Relaxed crystal structures

K3AuSn4 (Pmmn), relaxed in r2SCAN:
{"group": "Pmmn", "origin": 2, "cell": {"a": 7.005, "b": 12.614, "c": 6.58}, "sites": [["K", "2a", 0.25, 0.25, 0.0622], ["K", "4e", 0.25, 0.0052, 0.6694], ["Au", "2b", 0.25, 0.75, 0.8138], ["Sn", "4e", 0.25, 0.6267, 0.1661], ["Sn", "4f", 0.526, 0.25, 0.5395]]}

Cs3LiAu4 (Pmmn), relaxed in r2SCAN:
{"group": "Pmmn", "origin": 2, "cell": {"a": 7.015, "b": 11.807, "c": 7.181}, "sites": [["Cs", "2a", 0.25, 0.25, 0.9691], ["Cs", "4e", 0.25, -0.0242, 0.3345], ["Li", "2b", 0.25, 0.75, 0.7088], ["Au", "4e", 0.25, 0.5511, -0.1564], ["Au", "4f", 0.4469, 0.25, 0.4799]]}

Cs3NaAu4 (Pmmn), relaxed in r2SCAN:
{"group": "Pmmn", "origin": 2, "cell": {"a": 7.293, "b": 12.099, "c": 7.205}, "sites": [["Cs", "2a", 0.25, 0.25, 0.9836], ["Cs", "4e", 0.25, -0.0215, 0.3404], ["Na", "2b", 0.25, 0.75, 0.7243], ["Au", "4e", 0.25, 0.5275, 0.847], ["Au", "4f", 0.4389, 0.25, 0.5103]]}

Cs3Au4Ga (Pmmn), relaxed in r2SCAN:
{"group": "Pmmn", "origin": 2, "cell": {"a": 6.915, "b": 11.929, "c": 7.329}, "sites": [["Cs", "2a", 0.25, 0.25, 0.978], ["Cs", "4e", 0.25, -0.0265, 0.341], ["Ga", "2b", 0.25, 0.75, 0.6998], ["Au", "4e", 0.25, 0.5643, 0.8634], ["Au", "4f", 0.4421, 0.25, 0.4783]]}

Cs3Pt2Au2Ga (Pmmn), relaxed in r2SCAN:
{"group": "Pmmn", "origin": 2, "cell": {"a": 5.161, "b": 11.047, "c": 9.086}, "sites": [["Cs", "2a", 0.25, 0.25, 0.8802], ["Cs", "4e", 0.25, -0.024, 0.3137], ["Ga", "2b", 0.25, 0.75, 0.8361], ["Pt", "4e", 0.25, 0.5544, 0.9537], ["Au", "4f", 0.4991, 0.25, 0.423]]}

CsLiAu2 (Pmmn), relaxed in r2SCAN:
{"group": "Pmmn", "origin": 2, "cell": {"a": 6.949, "b": 11.772, "c": 6.328}, "sites": [["Au", "2a", 0.25, 0.25, 0.5618], ["Au", "2b", 0.25, 0.75, 0.2629], ["Au", "4e", 0.25, 0.1229, 0.1854], ["Cs", "4e", 0.25, -0.0554, 0.7039], ["Li", "4f", 0.4338, 0.25, -0.0872]]}

Cs3Au4Tl (Pmmn), relaxed in r2SCAN:
{"group": "Pmmn", "origin": 2, "cell": {"a": 7.427, "b": 12.41, "c": 6.527}, "sites": [["Cs", "2a", 0.25, 0.25, 0.0867], ["Cs", "4e", 0.25, 0.0272, 0.6458], ["Tl", "2b", 0.25, 0.75, 0.8253], ["Au", "4e", 0.25, 0.6022, 0.1612], ["Au", "4f", 0.5564, 0.25, 0.5632]]}

Fr3AuSn4 (Pmmn), relaxed in r2SCAN:
{"group": "Pmmn", "origin": 2, "cell": {"a": 7.719, "b": 14.174, "c": 6.68}, "sites": [["Fr", "2a", 0.25, 0.25, 0.0546], ["Fr", "4e", 0.25, 0.0109, 0.6626], ["Au", "2b", 0.25, 0.75, 0.8092], ["Sn", "4e", 0.25, 0.6412, 0.1611], ["Sn", "4f", 0.5501, 0.25, 0.5436]]}
